Relaxed structures: amorphous Hf79Ti11Al10 oxide

A learned potential made each cell by melting and quenching, and DFT then relaxed it at 0 K.

A cell of the glass, with its volume free (Al4Hf27O68Ti4), relaxed in r2SCAN+rVV10:
103
Lattice="10.8081 0 0 0 10.8081 0 0 0 10.8081" pbc="T T T"
Hf 6.467 0.275 0.163
O 7.577 2.298 0.203
O 5.107 1.916 0.331
O 6.465 4.58 0.435
O 1.949 0.909 0.474
O 2.071 8.684 0.65
Hf 8.677 4.977 0.802
O 10.076 3.476 0.91
O 10.228 6.464 0.867
O 8.313 10.734 0.878
Hf 4.062 8.667 1.063
O 10.453 9.149 1.07
O 5.982 9.398 1.147
O 1.935 3.612 1.188
Ti 3.343 4.594 1.208
Hf 9.016 1.758 1.605
Ti 6.341 3.042 1.827
Hf 6.97 7.799 1.802
Hf 1.315 10.291 1.812
O 2.77 6.193 1.873
O 6.774 1.168 2.236
O 3.429 10.215 2.165
O 8.075 3.58 2.255
O 8.15 6.247 2.333
O 4.66 3.829 2.365
O 5.105 7.424 2.484
O 10.485 0.695 2.658
Hf 9.818 7.553 2.717
O 8.257 8.843 2.774
O 0.843 8.151 3.467
O 10.624 5.788 3.595
Hf 1.817 6.201 3.642
O 1.751 10.559 3.806
O 6.448 2.933 3.943
Al 3.671 10.702 3.892
O 5.295 9.856 4.017
O 2.522 4.189 4.085
Hf 6.53 0.598 4.215
Al 4.838 7.44 4.255
O 4.456 1.442 4.386
Ti 10.403 0.74 4.546
O 8.725 1.636 4.548
Hf 4.537 3.628 4.484
O 3.091 7.692 4.481
O 4.82 5.675 4.706
O 9.071 7.562 4.762
O 0.727 1.906 5.104
Hf 1.749 9.079 5.298
O 6.188 7.606 5.412
O 7.704 10.157 5.39
Al 7.739 8.425 5.462
Hf 7.762 3.257 5.605
O 1.252 5.674 5.586
Hf 9.932 5.973 5.628
Hf 1.454 3.62 5.75
O 3.259 10.4 5.677
O 10.783 10.164 5.809
O 7.882 5.318 5.933
O 9.985 3.881 5.983
O 5.786 3.827 6.126
O 6.377 1.269 6.237
O 3.342 2.841 6.297
O 0.45 7.762 6.406
Hf 5.877 5.811 6.556
Hf 4.327 1.008 6.691
O 2.707 8.349 7.23
O 8.252 8.539 7.233
O 3.885 5.873 7.389
O 5.438 9.906 7.443
Hf 1.829 6.457 7.465
Hf 7.365 10.62 7.506
O 8.053 2.954 7.595
O 1.797 4.378 7.592
Hf 10.276 9.123 7.564
O 10.249 5.849 7.665
Ti 9.571 4.163 8.082
O 9.308 10.803 8.178
O 3.182 0.182 8.255
Hf 3.646 3.951 8.298
O 6.44 6.981 8.252
O 4.756 2.23 8.454
O 5.76 4.593 8.495
Hf 4.008 9.131 8.518
O 10.682 3.136 8.908
O 6.819 1.023 9.035
Al 7.751 7.892 9.034
O 0.579 9.451 9.212
Hf 6.841 3.019 9.258
O 1.625 6.573 9.394
O 9.498 8.057 9.386
O 2.443 2.779 9.472
O 8.422 4.575 9.541
O 7.411 9.572 9.532
Hf 5.641 6.016 9.921
Hf 3.561 1.211 10.028
O 4.422 7.659 10.057
Hf 9.476 10.158 10.208
O 3.909 4.87 10.263
O 4.396 10.173 10.324
Hf 0.526 7.721 10.494
Hf 0.771 2.611 10.637
O 7.295 7.067 10.692
O 10.255 1.097 10.806

A cell of the glass, with its volume free (Al4Hf27O66Ti3), relaxed in r2SCAN+rVV10:
100
Lattice="10.6714 0 0 0 10.6714 0 0 0 10.6714" pbc="T T T"
O 6.451 1.135 0.071
O 0.691 5.67 0.059
O 7.048 9.231 0.516
O 5.691 6.607 0.584
O 5.996 3.931 0.689
Hf 9.03 9.292 0.716
O 8.421 4.564 0.818
O 3.932 0.262 0.929
O 3.331 5.506 0.872
Hf 7.605 2.621 0.986
Ti 1.698 4.405 1.185
O 2.19 8.638 1.24
O 0.404 2.893 1.333
Hf 3.853 7.474 1.339
O 9.083 0.853 1.437
O 8.661 7.094 1.418
Al 2.67 1.299 1.57
Hf 5.763 10.462 1.65
O 3.142 3.012 1.73
O 1.109 0.444 1.933
Hf 7.017 5.618 1.89
O 4.897 8.856 2.307
O 9.993 8.928 2.39
O 5.923 1.759 2.58
O 1.422 5.241 2.695
Hf 1.242 9.228 2.91
Hf 10.358 1.546 2.989
O 8.279 2.853 2.992
Al 9.465 7.252 3.098
O 3.779 6.647 3.216
O 6.736 7.171 3.2
O 7.069 10.211 3.217
O 5.715 4.717 3.281
Hf 4.382 3.091 3.382
O 8.877 5.574 3.401
O 3.22 1.212 3.526
O 0.484 7.352 3.946
O 0.259 3.149 4.019
Al 7.15 8.68 4.076
Hf 7.079 1.444 4.292
Hf 2.182 6.146 4.306
O 2.604 8.974 4.307
O 0.633 0.102 4.366
O 9.08 1.083 4.477
O 3.022 4.107 4.545
Hf 5.318 6.405 4.504
O 8.834 8.289 4.56
Hf 9.144 4.023 4.651
Hf 2.746 0.116 5.127
O 5.297 2.389 5.111
O 6.059 8.124 5.341
O 7.656 2.997 5.582
Hf 9.504 10.171 5.634
Hf 1.466 3.349 5.74
O 0.882 5.407 5.685
O 7.339 10.428 5.704
O 3.684 6.471 5.876
O 6.182 5.361 5.983
O 8.894 5.591 6.028
Hf 10.307 7.049 6.053
O 4.385 10.343 6.113
O 0.329 8.956 6.303
O 10.205 3.191 6.364
O 2.201 1.575 6.524
Hf 6.038 3.406 6.804
Hf 5.948 9.514 6.796
O 8.722 7.89 7.267
Hf 7.507 6.187 7.382
O 9.564 0.064 7.48
O 2.178 3.946 7.528
Al 4.305 6.259 7.514
O 6.393 1.638 7.741
O 5.671 7.46 7.793
O 7.589 4.163 7.905
O 0.516 6.995 7.901
Hf 9.263 3.033 8.109
O 5.075 4.764 8.142
Hf 10.437 9.047 8.382
Hf 2.482 2.121 8.638
O 3.763 0.283 8.757
O 0.413 2.221 8.771
O 9.964 4.773 8.788
Hf 1.414 5.397 8.778
O 6.22 9.838 8.77
O 3.234 6.236 8.908
O 1.66 9.338 9.008
Ti 5.527 1.009 9.167
O 4.433 2.582 9.315
O 7.57 6.501 9.393
Hf 6.179 8.013 9.792
O 8.788 2.373 9.997
O 2.379 3.827 9.959
O 9.654 7.973 9.966
O 10.08 10.317 10.034
Hf 4.41 4.491 10.138
Ti 2.926 9.919 10.074
O 4.268 8.562 10.216
O 1.994 1.112 10.412
Hf 9.36 5.98 10.391
Hf 10.59 1.482 10.588

A cell of the glass, with its volume free (Al2Hf27O65Ti4), relaxed in r2SCAN+rVV10:
98
Lattice="10.6404 0 0 0 10.6404 0 0 0 10.6404" pbc="T T T"
Hf 3.461 4.238 0.092
O 1.456 4.805 0.243
O 1.323 0.092 0.274
Hf 2.547 9.027 0.335
O 6.803 6.347 0.642
Hf 8.484 1.831 0.699
O 9.632 10.215 0.677
Hf 5.68 0.12 1.085
O 3.783 7.609 1.117
O 6.274 8.819 1.316
O 3.674 10.431 1.265
O 7.591 3.486 1.5
O 4.799 5.046 1.503
O 2.872 2.93 1.574
Hf 8.426 5.395 1.598
O 5.229 2.077 1.702
Ti 5.335 7.083 1.692
Hf 0.862 3.189 1.803
Hf 8.272 9.086 1.801
Ti 0.264 0.028 2.055
O 7.552 0.529 2.133
O 9.889 1.816 2.199
O 1.295 9.015 2.237
O 10.223 4.757 2.273
O 8.729 7.238 2.629
Hf 3.466 1.233 2.712
Hf 5.836 3.707 2.707
O 1.471 1.231 2.772
O 5.209 0.05 3.206
O 9.625 10.009 3.256
O 7.328 5.138 3.433
O 5.742 7.431 3.525
O 1.655 3.944 3.591
O 3.185 7.078 3.841
O 7.346 9.24 3.991
Hf 8.079 0.605 4.119
Hf 1.794 8.364 4.053
O 4.605 4.449 4.217
Hf 0.055 5.003 4.235
O 6.864 2.56 4.325
O 3.087 9.946 4.338
O 3.952 2.122 4.431
O 9.412 3.391 4.544
Hf 7.84 7.281 4.488
O 0.642 6.858 4.75
Hf 5.237 9.577 4.822
Hf 4.638 6.313 5.003
Hf 2.835 3.737 5.401
Hf 7.679 4.334 5.435
O 6.676 0.289 5.535
O 9.159 5.815 5.493
O 1.518 1.744 5.587
O 6.626 6.194 5.684
O 9.348 0.729 5.802
Hf 5.465 1.934 5.823
O 9.079 8.296 5.784
O 0.9 4.295 5.969
O 1.1 9.137 5.977
Hf 2.359 0.065 6.14
Hf 10.361 2.528 6.11
O 4.515 8.07 6.167
O 4.394 0.156 6.367
O 3.475 5.472 6.392
O 6.116 3.742 6.601
Hf 10.637 7.038 6.735
O 3.745 2.677 6.888
O 8.694 3.444 7.018
Hf 9.062 9.772 7.112
O 1.714 7.151 7.788
O 6.081 1.656 7.888
Hf 3.865 7.264 8.016
O 7.34 9.689 7.951
O 2.317 0.533 8.127
O 0.153 2.613 8.062
O 10.632 5.528 8.264
O 9.545 8.006 8.254
Ti 6.54 3.543 8.444
O 7.555 5.106 8.451
Hf 3.961 1.687 8.618
O 10.221 10.411 8.711
O 5.719 7.183 8.787
Al 6.501 0.228 8.858
Hf 9.455 3.978 8.929
O 3.318 8.721 9.2
Hf 0.906 1.29 9.373
O 4.982 3.507 9.43
O 3.158 5.81 9.385
Hf 7.52 6.869 9.449
O 7.887 2.781 9.533
Ti 1.286 6.21 9.471
O 4.937 0.252 9.693
O 2.561 2.562 9.712
Al 10.014 8.95 9.849
O 0.821 7.887 10.29
O 7.296 0.443 10.393
O 9.109 5.435 10.381
O 10.314 2.643 10.541
O 8.575 8.2 10.605

A cell of the glass, with its volume free (Al4Hf27O66Ti3), relaxed in r2SCAN+rVV10:
100
Lattice="10.7285 0 0 0 10.7285 0 0 0 10.7285" pbc="T T T"
Hf 3.752 2.66 0.547
O 2.331 7.624 0.532
O 8.465 8.171 0.511
Hf 2.979 9.646 0.481
O 4.779 8.816 0.757
O 9.974 4.614 0.898
O 4.913 6.056 0.873
O 2.418 4.29 1.029
O 7.598 0.927 1.271
Ti 6.392 4.767 1.346
O 3.362 0.831 1.406
Hf 9.478 6.621 1.482
O 0.022 8.234 1.454
Al 8.641 2.364 1.624
O 5.111 3.532 1.678
O 10.419 2.207 1.887
O 7.788 3.872 2.172
Hf 0.773 4.003 2.226
O 7.088 6.407 2.218
Hf 5.216 7.508 2.303
Al 1.622 7.701 2.287
O 6.665 9.033 2.275
O 2.035 9.521 2.259
O 0.678 6.08 2.401
O 3.304 7.267 2.963
O 9.556 10.526 3.08
Hf 7.507 10.656 3.109
Hf 2.604 0.424 3.326
O 1.586 2.3 3.346
O 8.433 2.013 3.507
O 9.388 7.303 3.498
O 9.984 4.3 3.712
Hf 10.38 1.516 3.977
Al 8.251 3.771 3.978
O 1.181 7.814 4.212
O 3.795 9.779 4.218
O 6.17 0.671 4.278
O 1.818 4.702 4.277
O 5.475 7.388 4.283
Hf 10.251 9.113 4.299
O 0.941 10.68 4.424
Hf 7.508 7.167 4.472
O 7.21 5.096 4.6
Hf 0.208 5.963 4.576
O 3.587 1.588 4.778
O 8.032 9.218 4.787
Hf 3.447 7.891 4.956
Hf 2.275 3.054 5.275
Hf 4.882 0.074 5.602
O 0.424 2.513 5.719
O 9.237 6.258 5.714
O 9.288 0.709 5.79
O 8.573 3.38 5.757
O 4.803 8.758 6.333
O 10.058 8.845 6.258
O 3.574 6.405 6.371
O 7.122 7.121 6.498
Hf 7.686 5.005 6.647
O 0.824 6.171 6.602
O 2.28 8.569 6.644
Hf 8.379 10.026 6.944
Hf 9.554 2.254 7.088
O 6.416 10.512 7.073
O 3.527 0.389 7.168
O 2.585 3.501 7.199
O 5.432 2.203 7.474
O 5.824 5.146 7.547
Hf 5.341 7.198 7.509
Hf 9.949 7.244 7.535
Ti 2.241 6.878 7.606
O 0.603 0.741 7.968
Hf 2.039 10.043 8.027
O 8.932 5.623 8.103
O 7.884 3.427 8.19
O 8.708 0.873 8.359
O 8.957 8.783 8.514
Hf 5.157 0.522 8.552
O 0.865 8.112 8.592
O 10.675 3.241 8.728
Hf 5.841 3.571 8.784
Ti 1.972 3.697 8.812
O 3.683 6.984 8.873
O 1.681 5.457 9.094
O 6.224 7.759 9.168
O 3.681 10.032 9.328
O 3.887 4.098 9.615
Hf 9.144 4.465 9.742
Hf 0.156 1.288 9.843
O 6.719 10.536 9.759
O 5.212 1.951 10.041
O 1.99 2.208 10.072
O 9.926 6.558 10.125
O 1.261 10.17 10.121
Al 8.109 0.811 10.21
Hf 10.299 8.706 10.249
O 7.09 4.569 10.375
O 8.946 2.411 10.494
O 9.589 10.602 10.548
Hf 3.167 5.95 10.568
Hf 6.699 8.816 10.7

A cell of the glass, with its volume free (Al2Hf27O65Ti4), relaxed in r2SCAN+rVV10:
98
Lattice="10.5461 0 0 0 10.5461 0 0 0 10.5461" pbc="T T T"
Hf 5.931 9.614 0.152
Hf 4.741 5.045 0.39
Hf 7.782 6.499 0.365
Ti 10.044 9.638 0.443
Ti 9.565 3.935 0.459
Hf 2.727 8.184 0.7
O 0.835 3.589 0.859
O 7.925 10.252 0.937
O 5.511 0.762 1.045
O 10.236 0.765 1.204
O 9.078 8.047 1.229
O 6.539 8.078 1.31
O 8.479 2.947 1.395
O 3.501 3.855 1.422
O 4.062 6.815 1.356
O 2.231 1.292 1.546
O 9.308 5.561 1.48
O 0.827 8.701 1.468
O 1.627 6.169 1.641
Hf 7.348 1.443 1.955
O 6.248 5.413 2.036
Hf 4.086 1.988 2.103
O 3.501 9.314 2.233
O 5.951 2.813 2.382
Hf 10.539 6.995 2.37
Hf 1.827 4.243 2.524
Hf 7.861 8.888 2.794
Hf 0.746 0.886 2.923
Hf 5.002 6.732 3.181
O 0.328 2.756 3.303
O 7.219 0.113 3.479
O 2.961 2.838 3.628
O 4.532 0.735 3.676
Hf 6.735 4 3.84
O 3.408 5.337 3.834
O 9.026 7.475 3.828
O 9.782 10.168 3.772
O 1.046 7.943 3.924
O 6.47 7.942 3.893
O 0.674 5.303 4.043
Ti 3.546 9.72 4.024
O 8.164 2.462 4.075
O 3.735 7.839 4.424
O 1.965 0.143 4.458
O 8.405 5.023 4.593
O 5.868 5.659 4.752
O 5.378 2.993 4.908
Hf 9.989 3.704 4.932
Hf 2.202 6.626 4.926
Hf 8.377 0.584 5.185
Al 5.011 1.211 5.348
Hf 10.283 8.467 5.336
Hf 3.475 3.752 5.442
Hf 7.519 6.794 5.371
O 8.243 9.076 5.627
O 4.55 9.949 5.708
O 9.959 1.761 5.806
O 1.47 3.112 5.792
O 6.582 0.959 6.083
Hf 1.604 1.171 6.342
O 3.61 1.875 6.352
O 2.562 5.326 6.402
O 0.253 9.967 6.469
O 1.296 7.599 6.592
O 9.228 7.163 6.692
O 9.482 4.029 6.949
O 6.377 7.864 7.033
O 7.294 5.55 7.127
O 4.741 4.228 7.203
O 8.501 0.299 7.408
O 2.731 10.138 7.518
O 3.925 7.384 7.555
Hf 4.569 9.295 7.621
Hf 8.198 8.76 7.766
Al 6.815 0.847 7.872
Hf 9.323 2.221 7.865
Hf 5.468 6.027 7.875
Ti 9.038 5.603 8.09
O 0.696 1.185 8.169
Hf 2.116 6.241 8.172
O 5.082 0.8 8.305
Hf 1.079 9.421 8.32
O 7.42 2.375 8.39
Hf 4.525 2.707 8.533
O 0.257 5.629 8.55
O 6.681 9.691 8.808
O 8.367 7.241 9.145
O 9.698 9.356 9.184
O 2.782 2.482 9.332
O 3.577 5.429 9.305
O 1.791 7.819 9.405
O 9.975 2.631 9.677
O 8.446 4.84 9.734
O 6.054 6.219 9.791
O 4.2 8.995 9.937
O 5.428 3.392 10.099
Hf 1.221 1.768 10.242
O 1.328 10.23 10.167
